Relaxed structures: P-3m1 TiSe2(0001) on Pm-3m BaNbO3(100)

14 cells of TiSe2(0001) on 9 of BaNbO3(100), with [10-10] along [010]; the film is strained by +3.5% and −4.8% in the plane and +1.3% along its normal. The learned potential PET-MAD placed the film on the substrate, for up to three pairs of terminations. DFT then relaxed up to 6 Å on each side of the interface, with the rest of the substrate held and the rest of the film rigid, and the same atoms of each slab alone.

The interface (27 Ba, 27 Nb, 81 O, 56 Se and 28 Ti atoms), relaxed in r2SCAN+rVV10:
219
Lattice="-12.2612 0 0 -4.0871 -12.2612 0 0 0 35.84" pbc="T T F"
Nb -14.304 -10.217 6.834
O -12.261 -10.217 6.766
Nb -10.217 -10.217 6.834
O -8.174 -10.217 6.766
Nb -6.13 -10.217 6.834
O -4.087 -10.217 6.766
O -14.306 -8.175 6.765
O -10.219 -8.175 6.765
O -6.132 -8.175 6.765
O -12.261 -6.13 6.766
Nb -10.217 -6.13 6.834
O -8.174 -6.13 6.766
Nb -6.13 -6.13 6.834
O -4.087 -6.13 6.766
Nb -2.043 -6.13 6.834
O -10.219 -4.088 6.765
O -6.132 -4.088 6.765
O -2.045 -4.088 6.765
O -12.261 -2.042 6.766
Nb -10.217 -2.043 6.834
O -8.174 -2.042 6.766
Nb -6.13 -2.043 6.834
O -4.087 -2.042 6.766
Nb -2.043 -2.043 6.834
O -10.219 -0.001 6.765
O -6.132 -0.001 6.765
O -2.045 -0.001 6.765
Ba -12.263 -8.176 8.728
Ba -8.176 -8.176 8.728
Ba -4.089 -8.176 8.728
Ba -12.263 -4.089 8.728
Ba -8.176 -4.089 8.728
Ba -4.089 -4.089 8.728
Ba -8.176 -0.002 8.728
Ba -4.089 -0.002 8.728
Ba -0.002 -0.002 8.728
O -14.303 -10.218 8.771
O -10.216 -10.218 8.771
O -6.129 -10.218 8.771
O -14.303 -6.131 8.771
O -10.216 -6.131 8.771
O -6.129 -6.131 8.771
O -10.216 -2.044 8.771
O -6.129 -2.044 8.771
O -2.042 -2.044 8.771
Nb -14.303 -10.218 10.833
O -12.26 -10.218 10.828
Nb -10.216 -10.218 10.833
O -8.173 -10.218 10.828
Nb -6.129 -10.218 10.833
O -4.085 -10.218 10.828
O -14.303 -8.174 10.827
O -10.216 -8.174 10.827
O -6.128 -8.174 10.827
Nb -14.303 -6.131 10.833
O -12.26 -6.131 10.828
Nb -10.216 -6.131 10.833
O -8.173 -6.131 10.828
Nb -6.129 -6.131 10.833
O -4.085 -6.131 10.828
O -10.216 -4.087 10.827
O -6.129 -4.087 10.827
O -2.041 -4.087 10.827
O -12.26 -2.043 10.828
Nb -10.216 -2.044 10.833
O -8.173 -2.043 10.828
Nb -6.129 -2.044 10.833
O -4.085 -2.043 10.828
Nb -2.042 -2.044 10.833
O -10.216 0 10.827
O -6.128 0 10.827
O -2.041 0 10.827
O -14.302 -10.222 12.875
O -10.225 -10.211 12.87
O -6.121 -10.222 12.868
Ba -12.26 -8.175 12.899
Ba -8.175 -8.169 12.89
Ba -4.084 -8.177 12.901
O -14.299 -6.141 12.873
O -10.223 -6.121 12.872
O -6.13 -6.131 12.867
Ba -12.26 -4.088 12.899
Ba -8.176 -4.085 12.9
Ba -4.085 -4.093 12.892
O -2.036 -2.053 12.87
O -10.219 -2.039 12.874
O -6.139 -2.042 12.868
Ba -12.259 0 12.901
Ba -8.175 -0.001 12.902
Ba -4.087 -0.001 12.884
O -10.214 -12.257 14.896
O -12.258 -10.218 14.91
O -8.174 -10.215 14.856
O -4.087 -10.219 14.904
O -14.299 -8.194 14.882
O -10.218 -8.157 14.903
O -6.138 -8.175 14.886
O -12.261 -6.131 14.903
O -8.176 -6.125 14.877
O -4.085 -6.137 14.879
O -10.222 -4.067 14.887
O -6.126 -4.088 14.885
O -2.043 -4.108 14.904
O -12.266 -2.045 14.904
O -8.176 -2.043 14.908
O -4.087 -2.048 14.857
O -10.218 0.001 14.871
O -2.048 -0.008 14.899
Nb -14.302 -10.23 14.978
Nb -10.226 -10.208 14.963
Nb -6.123 -10.215 14.965
Nb -14.298 -6.159 14.973
Nb -10.225 -6.105 14.972
Nb -6.13 -6.131 14.971
Nb -2.038 -2.058 14.963
Nb -10.223 -2.027 14.977
Nb -6.138 -2.049 14.967
O -10.159 -10.189 16.832
O -6.176 -10.211 16.834
O -14.326 -6.209 16.845
O -10.195 -6.06 16.842
O -6.133 -6.13 16.837
O -6.084 -2.053 16.835
O -2.095 -2.082 16.833
O -14.307 -10.253 16.857
O -10.227 -2.002 16.855
Ba -4.09 -0.012 16.986
Ba -8.194 -8.09 17.063
Ba -4.063 -4.196 17.095
Ba -8.219 -3.958 17.246
Ba -12.259 -12.215 17.312
Ba -4.053 -8.298 17.271
Ba -12.237 -8.185 17.277
Ba -12.283 -4.066 17.263
Ba -0.023 -0.026 17.302
Se -14.321 -12.22 19.915
Se -11.117 -10.458 19.929
Se -14.068 -8.68 19.924
Se -10.488 -3.491 19.934
Se -7.321 -1.752 19.941
Se -4.976 -10.427 19.971
Se -10.789 -6.972 19.953
Se -4.706 -6.88 20.035
Se -7.586 -5.279 20.032
Se -13.768 -5.18 19.956
Se -1.178 -1.699 19.961
Se -8.168 -12.188 20.092
Se -7.864 -8.738 20.09
Se -4.403 -3.385 20.082
Ti -16.333 -12.248 21.526
Ti -13.167 -10.483 21.5
Ti -12.859 -6.984 21.512
Ti -12.541 -3.497 21.526
Ti -9.361 -1.747 21.515
Ti -10.272 -12.236 21.55
Ti -6.985 -10.486 21.639
Ti -9.964 -8.758 21.567
Ti -3.795 -8.715 21.554
Ti -6.717 -6.983 21.648
Ti -9.651 -5.268 21.56
Ti -3.5 -5.197 21.605
Ti -6.461 -3.471 21.598
Ti -3.19 -1.708 21.624
Se -15.172 -10.535 23.029
Se -12.006 -8.792 23.03
Se -11.691 -5.295 23.041
Se -11.378 -1.785 23.03
Se -8.214 -0.027 23.021
Se -9.078 -10.556 23.077
Se -5.803 -8.79 23.115
Se -8.789 -7.057 23.092
Se -2.61 -7.027 23.056
Se -5.544 -5.265 23.109
Se -8.502 -3.535 23.059
Se -2.296 -3.521 23.088
Se -5.276 -1.764 23.077
Se -1.993 -0.03 23.102
Se -11.071 -10.6 26.095
Se -4.941 -10.6 26.095
Se -13.991 -8.848 26.095
Se -7.86 -8.848 26.095
Se -10.779 -7.097 26.095
Se -4.649 -7.097 26.095
Se -13.699 -5.345 26.095
Se -7.568 -5.345 26.095
Se -10.487 -3.594 26.095
Se -4.357 -3.594 26.095
Se -7.276 -1.842 26.095
Se -1.146 -1.842 26.095
Se -10.195 -0.09 26.095
Se -4.065 -0.09 26.095
Ti -13.11 -10.647 27.623
Ti -6.979 -10.647 27.623
Ti -9.899 -8.895 27.623
Ti -3.768 -8.895 27.623
Ti -12.818 -7.144 27.623
Ti -6.687 -7.144 27.623
Ti -9.607 -5.392 27.623
Ti -3.476 -5.392 27.623
Ti -12.526 -3.641 27.623
Ti -6.396 -3.641 27.623
Ti -9.315 -1.889 27.623
Ti -3.184 -1.889 27.623
Ti -12.234 -0.137 27.623
Ti -6.104 -0.137 27.623
Se -15.149 -10.674 29.152
Se -9.018 -10.674 29.152
Se -11.938 -8.922 29.152
Se -5.807 -8.922 29.152
Se -8.726 -7.17 29.152
Se -2.596 -7.17 29.152
Se -11.646 -5.419 29.152
Se -5.515 -5.419 29.152
Se -8.435 -3.667 29.152
Se -2.304 -3.667 29.152
Se -11.354 -1.916 29.152
Se -5.223 -1.916 29.152
Se -8.143 -0.164 29.152
Se -2.012 -0.164 29.152

The strained slab of P-3m1 TiSe2(0001) alone (56 Se and 28 Ti atoms), relaxed in r2SCAN+rVV10:
84
Lattice="-12.2612 0 0 -4.0871 -12.2612 0 0 0 22.4" pbc="T T F"
Se -14.31 -12.175 6.541
Se -8.221 -12.153 6.54
Se -11.141 -10.401 6.54
Se -4.968 -10.424 6.541
Se -7.887 -8.672 6.541
Se -14.06 -8.65 6.54
Se -10.806 -6.92 6.541
Se -4.718 -6.898 6.54
Se -13.726 -5.169 6.541
Se -7.638 -5.147 6.54
Se -10.557 -3.395 6.54
Se -4.384 -3.417 6.542
Se -7.303 -1.666 6.541
Se -1.215 -1.643 6.54
Ti -10.169 -12.242 8.073
Ti -4.19 -12.163 8.088
Ti -13.09 -10.491 8.072
Ti -7.11 -10.411 8.088
Ti -10.029 -8.66 8.087
Ti -3.748 -8.739 8.072
Ti -6.667 -6.987 8.073
Ti -12.948 -6.909 8.088
Ti -9.586 -5.235 8.073
Ti -3.606 -5.157 8.088
Ti -12.505 -3.484 8.072
Ti -6.525 -3.405 8.087
Ti -9.445 -1.654 8.088
Ti -3.163 -1.732 8.073
Se -12.311 -12.228 9.613
Se -6.141 -12.248 9.614
Se -15.23 -10.476 9.613
Se -9.061 -10.497 9.614
Se -11.98 -8.745 9.614
Se -5.888 -8.725 9.613
Se -8.807 -6.973 9.613
Se -2.638 -6.994 9.614
Se -11.727 -5.221 9.613
Se -5.557 -5.242 9.614
Se -8.476 -3.49 9.614
Se -2.385 -3.47 9.613
Se -11.396 -1.739 9.614
Se -5.304 -1.718 9.613
Se -11.114 -10.561 12.678
Se -4.984 -10.561 12.678
Se -14.034 -8.809 12.678
Se -7.903 -8.809 12.678
Se -10.822 -7.058 12.678
Se -4.692 -7.058 12.678
Se -13.742 -5.306 12.678
Se -7.611 -5.306 12.678
Se -10.53 -3.554 12.678
Se -4.4 -3.554 12.678
Se -7.319 -1.803 12.678
Se -1.188 -1.803 12.678
Se -10.238 -0.051 12.678
Se -4.108 -0.051 12.678
Ti -13.153 -10.608 14.205
Ti -7.022 -10.608 14.205
Ti -9.942 -8.856 14.205
Ti -3.811 -8.856 14.205
Ti -12.861 -7.105 14.205
Ti -6.73 -7.105 14.205
Ti -9.65 -5.353 14.205
Ti -3.519 -5.353 14.205
Ti -12.569 -3.602 14.205
Ti -6.439 -3.602 14.205
Ti -9.358 -1.85 14.205
Ti -3.227 -1.85 14.205
Ti -12.277 -0.098 14.205
Ti -6.147 -0.098 14.205
Se -15.192 -10.635 15.735
Se -9.061 -10.635 15.735
Se -11.981 -8.883 15.735
Se -5.85 -8.883 15.735
Se -8.77 -7.131 15.735
Se -2.639 -7.131 15.735
Se -11.689 -5.38 15.735
Se -5.558 -5.38 15.735
Se -8.478 -3.628 15.735
Se -2.347 -3.628 15.735
Se -11.397 -1.877 15.735
Se -5.266 -1.877 15.735
Se -8.186 -0.125 15.735
Se -2.055 -0.125 15.735

The interface (27 Ba, 27 Nb, 81 O, 56 Se and 28 Ti atoms), relaxed in r2SCAN+rVV10:
219
Lattice="-12.2612 0 0 -4.0871 -12.2612 0 0 0 35.84" pbc="T T F"
O -14.308 -10.222 6.947
O -10.221 -10.222 6.947
O -6.134 -10.222 6.947
O -10.221 -6.135 6.947
O -6.134 -6.135 6.947
O -2.047 -6.135 6.947
O -10.221 -2.048 6.947
O -6.134 -2.048 6.947
O -2.047 -2.048 6.947
Ba -12.256 -8.175 7.031
Ba -8.168 -8.175 7.031
Ba -4.081 -8.175 7.031
Ba -12.256 -4.088 7.031
Ba -8.168 -4.088 7.031
Ba -4.081 -4.088 7.031
Ba -12.256 -0.001 7.031
Ba -8.168 -0.001 7.031
Ba -4.081 -0.001 7.031
Nb -14.305 -10.22 8.96
O -12.262 -10.219 8.96
Nb -10.218 -10.22 8.96
O -8.174 -10.219 8.96
Nb -6.131 -10.22 8.96
O -4.087 -10.219 8.96
O -14.303 -8.177 8.96
O -10.216 -8.177 8.96
O -6.129 -8.177 8.96
O -12.262 -6.132 8.96
Nb -10.218 -6.133 8.96
O -8.174 -6.132 8.96
Nb -6.131 -6.133 8.96
O -4.087 -6.132 8.96
Nb -2.044 -6.133 8.96
O -10.216 -4.09 8.96
O -6.129 -4.09 8.96
O -2.042 -4.09 8.96
O -12.262 -2.045 8.96
Nb -10.218 -2.046 8.96
O -8.174 -2.045 8.96
Nb -6.131 -2.046 8.96
O -4.087 -2.045 8.96
Nb -2.044 -2.046 8.96
O -10.216 -0.003 8.96
O -6.129 -0.003 8.96
O -2.042 -0.003 8.96
O -14.305 -10.218 11.011
O -10.218 -10.218 11.011
O -6.131 -10.218 11.011
Ba -12.264 -8.178 11.045
Ba -8.177 -8.178 11.045
Ba -4.09 -8.178 11.045
O -10.218 -6.131 11.011
O -6.131 -6.131 11.011
O -2.044 -6.131 11.011
Ba -12.264 -4.091 11.045
Ba -8.177 -4.091 11.045
Ba -4.09 -4.091 11.045
O -10.218 -2.044 11.011
O -6.131 -2.044 11.011
O -2.044 -2.044 11.011
Ba -8.177 -0.004 11.045
Ba -4.09 -0.004 11.045
Ba -0.003 -0.004 11.045
O -10.217 -12.255 13.045
O -4.089 -10.221 13.047
O -14.304 -8.187 13.041
O -6.133 -8.166 13.049
O -4.087 -6.133 13.037
O -6.133 -4.077 13.037
O -2.04 -4.102 13.042
O -4.086 -2.045 13.04
Nb -14.303 -10.229 13.076
O -12.261 -10.222 13.058
Nb -10.217 -10.216 13.08
O -8.171 -10.216 13.053
Nb -6.13 -10.213 13.071
O -10.216 -8.173 13.061
Nb -14.302 -6.15 13.066
O -12.259 -6.142 13.059
Nb -10.218 -6.134 13.092
O -8.175 -6.125 13.058
Nb -6.132 -6.116 13.062
O -10.219 -4.09 13.065
O -12.263 -2.052 13.052
Nb -2.042 -2.058 13.065
Nb -10.22 -2.047 13.084
O -8.177 -2.039 13.056
Nb -6.134 -2.032 13.068
O -10.22 -0.007 13.052
O -2.043 -0.005 13.055
O -14.3 -10.251 15.118
O -10.22 -10.205 15.132
O -6.125 -10.199 15.105
O -14.301 -6.193 15.092
O -6.126 -6.073 15.084
O -2.043 -2.092 15.09
O -10.217 -2.05 15.144
O -6.136 -2.002 15.098
Ba -12.268 -12.255 15.223
Ba -8.171 -12.252 15.18
Ba -12.25 -8.195 15.224
Ba -8.181 -8.153 15.201
Ba -4.087 -8.183 15.177
O -10.218 -6.132 15.168
Ba -12.246 -4.12 15.207
Ba -8.191 -4.064 15.214
Ba -4.085 -4.088 15.169
Ba -12.257 -0.014 15.187
O -6.136 -8.102 16.929
O -2.036 -4.172 16.948
O -2.038 -0.03 16.9
O -10.201 -12.236 17.038
O -8.121 -10.205 17.002
O -4.125 -10.224 17.008
O -14.313 -8.238 17.014
O -8.134 -6.078 17.015
O -4.092 -6.129 16.982
O -6.129 -4.012 16.98
O -12.304 -2.082 17.005
O -4.056 -2.045 16.987
Nb -14.315 -10.239 17.128
O -12.262 -10.238 17.096
Nb -10.207 -10.21 17.131
Nb -6.124 -10.214 17.084
O -10.202 -8.183 17.088
Nb -14.31 -6.165 17.087
O -12.285 -6.192 17.052
Nb -6.121 -6.103 17.068
O -10.222 -4.08 17.093
Nb -10.232 -2.05 17.146
Nb -2.05 -2.067 17.063
O -8.164 -2.002 17.071
Nb -6.128 -2.018 17.096
O -10.238 -0.011 17.063
Nb -10.215 -6.133 17.175
Se -5.93 -8.779 19.718
Se -2.596 -6.812 19.718
Se -5.679 -5.242 19.686
Se -2.342 -3.238 19.695
Se -5.42 -1.662 19.721
Se -6.188 -12.064 19.758
Se -15.101 -10.355 19.787
Se -9.249 -10.398 19.753
Se -8.911 -6.883 19.777
Se -11.62 -5.091 19.807
Se -8.518 -3.394 19.838
Se -11.281 -1.594 19.792
Se -12.293 -12.144 19.861
Se -12 -8.598 19.854
Ti -4.733 -6.976 21.226
Ti -4.428 -3.412 21.233
Ti -8.244 -12.149 21.284
Ti -7.993 -8.685 21.282
Ti -7.69 -5.218 21.34
Ti -13.705 -5.049 21.254
Ti -1.162 -1.576 21.278
Ti -14.246 -12.162 21.408
Ti -11.196 -10.44 21.437
Ti -4.986 -10.429 21.353
Ti -13.974 -8.602 21.355
Ti -10.891 -6.922 21.439
Ti -10.503 -3.424 21.42
Ti -7.383 -1.716 21.408
Se -3.547 -5.226 22.694
Se -3.26 -1.723 22.735
Se -4.108 -12.213 22.847
Se -7.07 -10.487 22.797
Se -3.828 -8.698 22.795
Se -6.737 -7.026 22.77
Se -6.41 -3.525 22.814
Se -12.607 -3.404 22.825
Se -10.226 -12.241 22.866
Se -13.195 -10.41 22.933
Se -9.946 -8.713 22.893
Se -12.925 -6.87 22.878
Se -9.65 -5.208 22.929
Se -9.363 -1.697 22.949
Se -15.199 -10.533 25.875
Se -9.068 -10.533 25.875
Se -11.988 -8.781 25.875
Se -5.857 -8.781 25.875
Se -8.776 -7.029 25.875
Se -2.646 -7.029 25.875
Se -11.695 -5.278 25.875
Se -5.565 -5.278 25.875
Se -8.484 -3.526 25.875
Se -2.354 -3.526 25.875
Se -11.404 -1.775 25.875
Se -5.273 -1.775 25.875
Se -8.192 -0.023 25.875
Se -2.062 -0.023 25.875
Ti -11.107 -10.58 27.403
Ti -4.976 -10.58 27.403
Ti -14.026 -8.828 27.403
Ti -7.896 -8.828 27.403
Ti -10.815 -7.076 27.403
Ti -4.684 -7.076 27.403
Ti -13.734 -5.325 27.403
Ti -7.604 -5.325 27.403
Ti -10.523 -3.573 27.403
Ti -4.392 -3.573 27.403
Ti -7.312 -1.822 27.403
Ti -1.181 -1.822 27.403
Ti -10.231 -0.07 27.403
Ti -4.101 -0.07 27.403
Se -13.146 -10.606 28.932
Se -7.015 -10.606 28.932
Se -9.935 -8.855 28.932
Se -3.804 -8.855 28.932
Se -12.854 -7.103 28.932
Se -6.723 -7.103 28.932
Se -9.643 -5.351 28.932
Se -3.512 -5.351 28.932
Se -12.562 -3.6 28.932
Se -6.431 -3.6 28.932
Se -9.351 -1.848 28.932
Se -3.22 -1.848 28.932
Se -12.27 -0.097 28.932
Se -6.14 -0.097 28.932
